Relaxed structures: amorphous Si91Al9 oxynitride with 22% N

A learned potential made each cell by melting and quenching, and DFT then relaxed it at 0 K.

A cell of the glass, with its volume free (Al2N14O50Si34), relaxed in r2SCAN+rVV10:
100
Lattice="11.2491 0 0 0 11.2491 0 0 0 11.2491" pbc="T T T"
Si 0.43 1.316 0.186
O 5.092 9.492 0.415
O 10.171 1.869 0.458
O 1.44 6.635 0.536
Si 2.895 5.968 0.555
Si 9.313 8.03 0.552
O 0.542 11.002 0.683
O 3.666 0.466 0.815
O 0.052 4.331 0.81
Si 5.241 7.918 0.784
Al 9.855 3.444 1.009
O 3.893 7.1 1.145
N 1.595 2.153 1.169
O 2.738 4.612 1.409
O 8.298 8.919 1.431
O 10.489 7.506 1.471
Si 1.351 3.773 1.619
Si 0.782 7.356 1.826
O 8.584 4.096 1.919
O 1.522 8.785 1.853
Si 2.799 1.217 1.964
O 6.089 7.859 2.141
Si 0.942 10.267 2.089
O 8.298 6.681 2.678
Si 7.595 8.131 2.692
N 2.098 11.234 2.874
O 3.567 2.184 3.044
Si 8.495 5.169 3.129
O 10.915 10.006 3.097
O 0.904 3.935 3.181
O 0.873 6.532 3.231
N 6.303 0.086 3.888
O 9.9 5.159 3.939
Si 0.273 5.214 3.991
O 9.558 0.737 4.057
O 7.205 4.903 4.094
N 7.801 8.85 4.192
Si 10.683 10.871 4.449
Si 6.483 1.528 4.519
Si 2.159 11.091 4.588
Si 3.699 2.3 4.679
Si 6.578 9.931 4.744
O 2.543 9.511 4.788
N 7.827 2.478 4.933
N 5.369 2.811 4.946
O 5.196 9.051 4.868
Si 9.383 1.858 5.215
O 10.662 2.834 5.222
Si 6.81 3.839 5.245
N 0.716 0.264 5.253
N 3.504 0.708 5.331
O 2.42 3.074 5.349
O 0.715 4.903 5.549
Al 9.027 8.281 5.485
Si 3.766 8.78 5.488
O 10.58 7.407 5.709
O 9.91 9.962 5.714
Si 0.859 3.263 5.878
N 3.375 7.26 5.938
O 6.973 10.308 6.293
O 8.038 7.214 6.525
O 9.296 1.098 6.652
N 7.109 4.566 6.763
Si 3.64 0.404 6.987
O 3.802 9.908 7.066
Si 9.898 10.934 7.128
Si 8.23 5.799 7.233
Si 10.904 6.787 7.16
O 0.757 2.67 7.409
Si 2.698 7.128 7.372
O 9.834 5.538 7.45
O 1.24 6.53 7.624
O 4.899 1.043 7.714
O 2.398 0.73 7.923
Si 7.184 10.38 7.882
O 11.202 0.002 8.002
N 8.856 10.007 8.093
Si 0.935 1.278 8.272
Si 6.303 4.392 8.299
O 5.081 5.493 8.334
O 10.54 7.909 8.294
O 7.212 0.622 8.476
O 5.936 9.497 8.537
Si 4.325 9.308 8.569
N 3.672 7.711 8.684
O 7.551 5.552 8.898
Si 5.915 1.464 8.975
Si 9.382 8.731 9.037
O 7.951 7.967 9.127
N 6.111 3.067 9.155
Si 4.521 6.441 9.513
O 3.66 10.229 9.716
O 0.801 1.539 9.863
Si 7.404 6.794 10.051
O 5.514 0.665 10.349
O 3.413 5.594 10.32
N 5.792 7.015 10.569
O 9.855 8.933 10.57
Si 4.497 10.86 10.997
O 8.507 6.687 11.221

A cell of the glass, with its volume free (Al4N14O49Si32), relaxed in r2SCAN+rVV10:
99
Lattice="10.9614 0 0 0 10.9614 0 0 0 10.9614" pbc="T T T"
O 6.566 6.41 0.227
O 1.042 7.536 0.155
Si 10.648 1.821 0.353
O 9.006 2.035 0.505
O 0.611 3.128 0.453
Si 10.442 7.829 0.456
Si 6.666 9.466 0.609
N 10.048 9.519 0.632
O 2.398 10.467 0.569
O 5.18 3.261 0.827
O 7.01 0.047 0.914
Si 5.198 6.907 0.893
Si 1.542 4.3 1.119
O 0.141 0.818 1.547
N 5.591 8.59 1.537
N 9.737 7.202 1.859
Si 4.589 4.103 2.044
N 2.893 3.728 2.056
O 0.47 5.089 2.071
N 4.78 5.806 2.142
Si 10.494 10.369 2.055
Al 2.406 10.607 2.271
Si 10.849 6.369 2.844
O 3.051 1.101 2.909
O 0.82 9.787 2.966
Si 4.831 9.027 3.101
O 9.31 10.68 3.08
O 7.697 1.691 3.173
O 5.595 3.465 3.215
Al 8.388 7.392 3.199
N 3.173 9.198 3.151
O 0.907 2.507 3.3
Si 2.533 2.561 3.261
O 7.111 6.258 3.317
O 1.179 7.191 3.312
O 8.251 4.12 3.628
Si 5.552 6.24 3.62
O 5.739 10.227 3.717
Si 7.042 3.039 3.793
Si 1.813 8.549 3.941
O 5.142 7.744 4.018
Si 8.709 0.815 4.125
O 9.641 6.422 4.136
O 7.841 8.688 4.159
Si 0.126 2.838 4.638
O 10.589 4.362 4.569
O 2.954 3.155 4.698
Si 9.098 4.951 4.724
O 4.933 5.365 4.831
Si 6.866 9.772 4.832
N 9.897 1.682 4.987
O 7.817 0.053 5.235
O 7.019 2.767 5.389
O 1.715 8.351 5.529
Si 4.076 5.791 6.139
N 0.834 2.802 6.23
Si 2.382 3.623 6.176
O 6.024 9.408 6.19
N 8.382 4.935 6.279
N 2.448 5.364 6.261
O 4.099 7.433 6.349
O 6.679 6.942 6.379
Si 10.366 1.867 6.665
Si 7.718 3.344 6.738
Si 5.566 8.013 6.834
Al 1.909 7.137 6.948
O 3.62 3.016 7.106
Si 7.902 6.304 7.224
O 9.014 2.525 7.344
O 10.852 0.531 7.385
O 4.912 5.256 7.422
O 8.832 7.645 7.475
O 0.302 7.019 7.645
O 6.448 3.232 7.726
Si 4.893 3.716 7.858
Si 10.163 7.847 8.383
O 5.443 8.003 8.452
O 7.593 5.843 8.724
N 2.616 7.418 8.735
Si 0.35 10.903 8.809
N 10.32 9.459 8.947
O 1.96 10.775 8.948
Si 4.062 8.117 9.327
O 4.561 3.579 9.41
O 8.463 0.245 9.748
O 4.183 9.712 9.705
O 10.931 1.07 9.918
Al 7.714 6.95 10.045
O 9.663 7.205 9.995
Si 9.092 9.775 10.146
Si 3.089 10.827 10.146
O 6.542 1.944 10.179
O 3.944 1.243 10.336
Si 2.313 6.768 10.34
Si 5.018 2.447 10.435
N 7.658 8.796 10.413
O 2.049 5.22 10.828
N 3.926 7.216 10.803
Si 7.752 1.175 10.86

A cell of the glass, with its volume free (Al3N13O49Si32), relaxed in r2SCAN+rVV10:
97
Lattice="10.8261 0 0 0 10.8261 0 0 0 10.8261" pbc="T T T"
O 6.058 3.463 0.097
Si 4.713 6.724 0.185
Si 0.583 8.54 0.191
Si 9.611 1.526 0.325
N 0.005 2.753 0.382
O 8.176 2.199 0.522
Si 7.308 8.244 0.519
O 3.891 2.334 0.633
Si 7.683 3.727 0.575
Si 3.326 0.855 0.684
O 1.992 9.045 0.834
O 4.505 5.397 1.025
O 4.449 8.004 1.149
Al 4.626 3.714 1.289
O 6.783 9.578 1.31
O 1.869 1.145 1.37
O 10.3 8.734 1.363
O 9.97 0.574 1.563
Si 1.105 2.529 1.728
Si 3.364 9.037 1.668
O 3.977 10.533 1.662
O 1.97 3.967 1.804
O 7.798 7.234 1.768
N 7.826 4.406 2.091
O 10.602 5.365 2.233
Si 10.005 10.008 2.339
Al 8.979 5.817 2.453
Si 1.273 5.163 2.733
O 5.309 3.402 2.802
O 1.928 6.665 2.778
Si 7.016 9.89 2.939
O 8.619 9.867 3.123
O 0.592 2.367 3.283
Si 6.648 4.106 3.34
O 3.301 8.74 3.319
O 0.384 10.064 3.374
Si 7.134 7.102 3.518
N 6.13 0.29 3.733
O 6.319 5.713 3.712
N 6.28 8.529 3.758
O 8.644 6.703 3.948
Si 2.352 7.561 4.069
O 1.525 4.578 4.239
Al 4.906 9.722 4.183
O 7.223 2.908 4.353
Si 1.259 3.012 4.65
Si 6.594 1.481 4.901
Si 0.436 9.734 4.947
O 3.247 6.656 5.02
O 1.194 8.274 4.952
N 2.752 2.208 5.102
O 4.824 4.483 5.158
O 3.821 10.315 5.327
O 1.288 0.071 5.617
O 9.813 9.89 5.638
Si 2.79 0.608 5.832
O 0.167 3.109 5.827
Si 4.044 3.147 5.768
O 7.652 0.68 5.924
Si 3.899 5.555 6.003
N 5.336 1.986 6.061
Si 8.98 0.055 6.632
O 3.131 4.264 6.706
O 8.591 3.867 6.996
Si 9.972 2.951 7.055
O 4.476 6.555 7.146
O 9.788 1.353 7.175
N 3.036 0.65 7.497
Si 5.597 1.625 7.715
O 8.751 9.908 7.922
O 1.904 6.805 8.086
O 3.801 8.852 8.147
O 5.534 0.043 8.152
O 8.182 6.176 8.214
Si 3.501 7.281 8.212
O 6.814 2.437 8.506
N 10.359 3.804 8.542
Si 8.866 4.649 8.453
Si 3.973 10.397 8.462
N 4.415 2.618 8.629
Si 3 1.689 8.841
O 5.825 5.007 8.877
O 1.581 2.325 9.09
Si 5.74 3.437 9.283
Si 7.077 5.936 9.427
Si 9.333 9.844 9.424
Si 1.892 6.251 9.664
O 0.041 9.303 9.687
Si 0.646 3.451 9.758
N 3.535 6.725 9.813
N 3.364 0.32 9.898
O 9.42 0.568 9.877
O 1.626 4.711 9.987
N 8.167 4.704 10.076
O 8.384 8.816 10.27
N 6.323 7.134 10.399
O 0.797 7.001 10.598

A cell of the glass, with its volume free (Al3N15O50Si34), relaxed in r2SCAN+rVV10:
102
Lattice="11.1508 0 0 0 11.1508 0 0 0 11.1508" pbc="T T T"
O 5.218 9.393 0.053
Si 4.094 8.216 0.215
O 9.892 0.125 0.327
Si 6.812 9.493 0.436
O 5.227 4.067 0.589
O 0.757 7.152 0.701
Si 0.243 11.018 0.699
Al 8.467 1.017 0.823
N 1.373 4.354 0.781
Si 1.231 8.703 0.751
O 7.28 10.89 0.901
O 4.798 6.991 1.006
O 1.106 1.152 1.092
Al 2.065 2.588 1.072
O 2.841 8.764 1.061
O 7.105 8.23 1.407
Si 0.746 5.713 1.536
N 7.709 4.396 1.634
Si 6.215 3.666 1.825
O 10.307 5.457 1.879
O 6.358 1.985 2.017
N 0.646 9.835 1.978
Si 5.835 7.505 2.124
O 3.226 2.377 2.275
Si 9.11 4.526 2.361
O 9.056 1.458 2.472
O 1.512 6.109 2.948
O 6.263 6.339 3.13
O 5.07 8.599 3.074
Si 1.791 10.024 3.143
O 5.486 3.705 3.341
Si 5.924 2.125 3.648
Si 3.154 1.774 3.715
O 9.545 3.666 3.658
O 8.685 7.106 3.704
O 2.303 8.621 3.721
N 2.487 0.133 3.92
Si 8.917 2.131 3.922
Si 1.393 7.294 4.032
O 11.07 7.92 4.054
Si 7.248 6.682 4.349
N 4.662 1.193 4.359
N 7.31 2.013 4.575
Si 5.047 8.322 4.685
O 2.601 2.801 4.806
Si 9.708 7.701 4.819
O 4.227 6.949 4.999
Si 3.779 11.08 5.141
O 7.528 5.339 5.18
N 6.675 8.104 5.2
O 9.182 9.111 5.405
O 4.448 9.644 5.381
N 9.502 1.558 5.505
O 1.713 6.879 5.533
O 7.268 10.833 5.925
Si 7.821 1.246 6.017
Si 7.688 9.269 6.022
Si 3.151 6.414 6.113
O 9.675 6.644 6.054
Si 2.298 3.229 6.337
Si 8.674 5.369 6.337
O 0.698 2.946 6.352
O 9.56 4.081 6.425
O 2.993 0.231 6.525
Si 10.295 2.641 6.58
N 2.93 4.845 6.604
O 7.376 1.85 7.469
O 3.622 7.132 7.468
O 7.792 5.642 7.646
N 7.689 8.971 7.716
N 2.99 2.766 7.825
Si 2.414 10.956 7.989
O 9.977 2.164 8.08
N 2.135 9.245 8.232
O 0.793 0.072 8.3
Si 3.062 4.434 8.274
O 5.002 9.111 8.382
Si 3.541 8.336 8.504
Si 6.465 9.685 8.696
O 10.251 9.05 8.756
O 6.441 0.08 9.012
Si 8.752 8.469 8.962
Si 0.603 9.729 9.005
O 3.419 0.289 9.136
Si 6.951 1.654 9.097
O 1.656 4.812 9.1
Si 8.131 5.51 9.216
Al 3.764 1.967 9.26
O 4.26 4.839 9.293
O 9.249 4.393 9.429
N 5.547 2.537 9.51
Si 9.601 2.788 9.527
O 8.785 6.979 9.564
O 6.755 5.157 9.948
O 3.531 7.678 9.976
O 7.474 9.123 10.046
Si 5.496 4.133 10.126
N 8.273 1.931 10.203
O 11.072 2.91 10.236
Si 1.269 3.819 10.313
O 2.565 2.698 10.486
N 0.79 9.786 10.685

A cell of the glass, with its volume free (Al4N14O51Si33), relaxed in r2SCAN+rVV10:
102
Lattice="11.4489 0 0 0 11.4489 0 0 0 11.4489" pbc="T T T"
O 2.618 3.889 0.42
Si 6.144 8.251 0.388
O 10.47 8.379 0.425
N 7.492 9.342 0.546
Si 6.488 10.72 0.511
N 8.165 6.368 0.646
O 2.864 0.902 0.729
O 10.672 4.818 0.753
O 5.044 9.623 0.764
Al 8.888 8.304 1.046
Si 10.581 0.831 1.113
O 11.09 2.346 1.188
Si 3.415 9.417 1.305
O 0.41 11.367 1.454
N 6.626 0.424 1.663
Si 1.936 0.4 1.896
Si 10.87 3.746 1.928
N 6.045 7.384 1.885
O 9.39 0.597 2.222
Si 7.465 6.538 2.184
O 3.479 8.091 2.186
O 2.741 10.481 2.3
Si 7.848 0.81 2.597
Si 4.65 7.234 2.844
O 8.64 7.616 2.83
O 9.518 3.794 2.91
O 4.21 5.727 2.915
O 1.808 1.578 2.98
O 7.231 5.299 3.148
N 0.425 3.929 3.367
O 5.644 3.2 3.753
O 7.619 1.435 4.043
Si 1.685 2.868 3.962
Al 4.458 4.433 3.963
Si 10.417 4.396 4.182
O 2.981 3.719 4.275
O 5.021 7.888 4.32
O 9.833 5.899 4.416
Si 9.139 7.395 4.529
Si 6.689 2.575 4.763
Si 7.177 5.325 4.77
N 10.168 8.515 5.041
O 1.108 10.177 5.183
N 7.73 3.853 5.298
O 5.543 5.494 5.258
N 7.538 6.939 5.275
O 1.484 2.089 5.387
Si 5.79 7.189 5.547
Si 10.939 9.852 5.502
N 10.057 11.254 5.531
O 10.367 3.721 5.664
O 6.01 2.051 6.119
Si 8.951 3.484 6.387
O 8.764 1.914 6.738
Si 1.764 10.382 6.665
Si 9.674 0.622 6.824
Si 2.133 2.101 6.858
O 5.105 7.666 6.919
O 3.012 9.387 6.922
O 3.685 2.624 7.158
O 0.247 9.824 7.337
N 2.03 0.451 7.429
Si 5.258 2.319 7.528
O 1.088 3.092 7.625
O 8.706 4.223 7.787
Si 4.183 8.674 7.839
O 5.414 0.889 8.229
N 10.064 0.354 8.441
O 5.228 9.761 8.405
N 6.06 3.523 8.594
Si 11.051 10.41 8.777
Si 7.739 3.678 8.978
O 3.374 7.945 9.028
Si 2.112 0.421 9.197
Si 0.886 3.137 9.233
Si 5.069 11.152 9.235
O 10.15 9.269 9.43
O 8.304 2.269 9.599
O 10.766 2.792 9.576
O 3.789 4.704 9.641
O 0.895 10.852 9.633
Si 9.758 1.534 9.702
O 3.51 11.201 9.672
N 1.914 1.951 9.833
O 1.176 4.626 9.801
O 0.887 8.046 9.854
Si 5.084 3.809 10.045
O 10.135 6.63 9.954
O 8.066 4.928 10.067
Si 2.411 7.899 10.329
Si 10.79 8.036 10.31
N 6.054 7.305 10.491
O 6.11 11.195 10.464
O 4.667 2.394 10.635
Si 2.527 4.956 10.671
Si 6.873 5.938 10.895
O 9.923 0.669 11.076
Al 9.554 5.527 11.114
O 2.562 6.502 11.12
O 5.936 4.634 11.177
Al 3.048 2.3 11.254
O 2.671 9.112 11.372
